Relaxed surfaces of Mn3CoB4 (Pm)

Miller indices refer to the conventional cell with roughly a = 4.1 Å, b = 3.0 Å, c = 5.4 Å, beta = 90.2°. A slab's termination, or an adsorbate's site, needn't be the most stable one. Unless it was free, the lattice is the bulk crystal's, which may come from another functional.

A (012) slab (24 B, 6 Co and 18 Mn atoms, net moment 46.4 μB), relaxed in r2SCAN with the first 16 atoms held:
48
Lattice="4.0516 0 0 -0.0469 8.0502 0 0 0 25.0666" pbc="T T F"
B 2 3.093 11.147
B 0.92 7.163 11.196
Co 0.966 1.25 11.333
Mn 1.998 5.276 11.334
Mn 4.005 3.634 11.742
Mn 2.962 7.658 11.741
B 2.959 1.742 11.874
B -0.015 5.805 11.917
B 2 0.888 13.15
B 0.92 4.958 13.199
Mn 1.998 3.071 13.337
Co 0.92 7.096 13.337
Mn 4.005 1.429 13.745
Mn 2.962 5.453 13.744
B -0.015 3.6 13.92
B 2.913 7.587 13.878
Mn 2.046 1.489 7.237
B 0.993 3.453 7.182
B 1.953 7.376 7.186
Co 0.964 5.507 7.529
B 0.04 2.067 7.692
Mn 3.005 3.923 7.716
B 2.96 6.07 7.709
Mn -0.043 7.904 7.731
B 0.944 1.252 9.098
B 2.045 5.28 9.161
Co 0.944 3.401 9.335
Mn 1.992 7.44 9.355
Mn 3.003 1.787 9.708
Mn 4.003 5.806 9.74
B 2.957 3.923 9.884
B -0.017 7.982 9.896
B 0.916 2.742 15.183
B 1.951 6.748 15.159
Mn 1.993 0.871 15.329
Co 0.916 4.866 15.395
Mn 2.945 3.285 15.736
Mn 3.964 7.3 15.731
B 4.039 1.397 15.939
B 2.892 5.419 15.934
Co 0.929 2.748 17.249
B 0.91 0.577 17.31
B 2.013 4.598 17.339
Mn 1.956 6.774 17.306
Mn 2.947 1.166 17.839
Mn 4.016 5.149 17.829
B 2.964 3.26 17.867
B 3.975 7.281 17.883

A (20-1) slab (24 B, 6 Co and 18 Mn atoms, net moment 50.2 μB), relaxed in r2SCAN with the first 16 atoms held:
48
Lattice="2.979 0 0 0 11.528 0 0 0 24.6673" pbc="T T F"
B 1.49 0.08 10.945
B 1.49 8.643 11.009
Co 1.49 6.52 11.227
Mn 1.49 3.623 11.267
Mn 0 1.504 11.518
Mn 0 10.146 11.524
B 0 5.131 11.819
B 0 7.965 11.756
B 1.49 5.149 12.848
B 1.49 2.183 12.911
Co 1.49 0.06 13.13
Mn 1.49 8.691 13.169
Mn 0 3.687 13.427
Mn 0 6.573 13.421
B 0 1.506 13.659
B 0 10.199 13.722
B 1.49 1.504 7.247
B 1.49 10.066 7.181
Mn 1.49 5.054 7.264
B 0 9.484 7.523
Mn 0 0.116 7.595
Co 1.49 8.011 7.573
Mn 0 2.813 7.703
B 0 6.533 7.964
B 1.49 6.507 8.97
B 1.49 3.541 9.067
Mn 1.49 10.111 9.328
Co 1.49 1.456 9.372
Mn 0 5.078 9.582
Mn 0 7.961 9.611
B 0 0.053 9.91
B 0 2.901 9.863
B 1.49 10.237 14.731
B 1.49 7.265 14.877
Mn 1.49 2.195 15.053
Co 1.49 5.126 15.098
Mn 0 0.121 15.326
Mn 0 8.759 15.29
B 0 3.634 15.729
B 0 6.662 15.674
B 1.49 3.645 16.667
Co 1.49 10.127 16.81
Mn 1.49 7.574 17.149
B 1.49 0.582 17.158
Mn 0 2.108 17.297
Mn 0 5.146 17.393
B 0 11.399 17.439
B 0 9.13 17.458
